Relaxed structures: Fm-3m RbCl(100) on R-3m AgScO2(01-12)

2 cells of RbCl(100) on 2 of AgScO2(01-12), with [010] along [2-1-10]; the film is strained by −1.4% and −2.4% in the plane and +0.6% along its normal. The learned potential PET-MAD placed the film on the substrate, for up to three pairs of terminations. DFT then relaxed up to 6 Å on each side of the interface, with the rest of the substrate held and the rest of the film rigid, and the same atoms of each slab alone.

The interface (14 Ag, 12 Cl, 28 O, 12 Rb and 14 Sc atoms), relaxed in r2SCAN+rVV10:
80
Lattice="6.3988 0 0 0 6.4604 0 0 0 50.4" pbc="T T F"
O 3.198 3.623 7.337
O 6.398 3.623 7.337
Ag 3.199 1.649 7.916
Ag 6.398 1.649 7.916
Sc 1.601 4.682 7.926
Sc 4.8 4.682 7.926
O 0 6.079 8.362
O 3.2 6.079 8.362
O 1.6 4.469 9.94
O 4.8 4.469 9.94
Sc 0 5.757 10.446
Sc 3.199 5.757 10.446
Ag 1.601 2.486 10.522
Ag 4.8 2.486 10.522
O 1.601 0.5 11.057
O 4.8 0.5 11.057
O 0 5.272 12.516
O 3.199 5.272 12.516
Sc 1.6 0.061 13.107
Sc 4.799 0.061 13.107
Ag 0 3.292 13.107
Ag 3.199 3.292 13.107
O 0 1.311 13.698
O 3.199 1.311 13.698
O 1.6 6.064 15.171
O 4.799 6.064 15.171
Sc 0 0.854 15.762
Sc 3.199 0.854 15.762
Ag 1.6 4.084 15.762
Ag 4.799 4.084 15.762
O 1.6 2.103 16.353
O 4.799 2.103 16.353
O 0 0.396 17.826
O 3.199 0.396 17.826
Sc 1.6 1.646 18.417
Sc 4.799 1.646 18.417
Ag 0 4.876 18.417
Ag 3.199 4.876 18.417
O 0 2.896 19.008
O 3.199 2.896 19.008
O 1.6 1.185 20.475
O 4.799 1.216 20.471
Ag 4.799 5.695 20.975
Sc 0.019 2.414 21.079
Sc 3.18 2.414 21.079
Ag 1.599 5.657 21.066
O 4.799 3.717 21.525
O 1.6 3.675 21.668
O 3.246 2.076 23.156
O 6.352 2.076 23.156
Sc 4.799 3.521 23.503
Ag 3.283 0.043 23.577
Ag 6.315 0.043 23.578
Sc 1.6 3.36 23.752
O 3.201 4.536 24.228
O 6.397 4.535 24.229
Cl 1.601 2.655 26.396
Rb 1.602 5.932 26.531
Cl 4.801 0.144 26.766
Rb 4.802 3.352 26.777
Rb 1.601 2.892 29.853
Cl 1.6 6.118 29.87
Rb 4.8 6.332 29.94
Cl 4.8 3.107 29.956
Cl 1.604 2.994 33.192
Rb 4.803 2.994 33.192
Rb 1.604 6.224 33.192
Cl 4.803 6.224 33.192
Rb 1.604 2.994 36.488
Cl 4.803 2.994 36.488
Cl 1.604 6.224 36.488
Rb 4.803 6.224 36.488
Cl 1.611 3.001 39.795
Rb 4.813 3.001 39.784
Rb 1.613 6.232 39.784
Cl 4.811 6.232 39.795
Rb 1.605 2.999 43.056
Cl 4.804 3 43.057
Cl 1.605 6.23 43.057
Rb 4.805 6.229 43.056

The strained slab of Fm-3m RbCl(100) alone (12 Cl and 12 Rb atoms), relaxed in r2SCAN+rVV10:
24
Lattice="6.3988 0 0 0 6.4604 0 0 0 30.24" pbc="T T F"
Cl 1.618 3.016 6.903
Rb 4.819 3.022 6.908
Rb 1.62 6.245 6.908
Cl 4.821 6.248 6.903
Rb 1.616 3.013 10.177
Cl 4.816 3.012 10.169
Cl 1.61 6.24 10.166
Rb 4.811 6.245 10.177
Cl 1.606 3.007 13.473
Rb 4.805 3.007 13.473
Rb 1.606 6.237 13.473
Cl 4.805 6.237 13.473
Rb 1.606 3.007 16.768
Cl 4.805 3.007 16.768
Cl 1.606 6.237 16.768
Rb 4.805 6.237 16.768
Cl 1.613 3.014 20.075
Rb 4.814 3.014 20.064
Rb 1.615 6.245 20.064
Cl 4.813 6.245 20.075
Rb 1.607 3.012 23.336
Cl 4.806 3.013 23.337
Cl 1.607 6.243 23.337
Rb 4.806 6.242 23.336
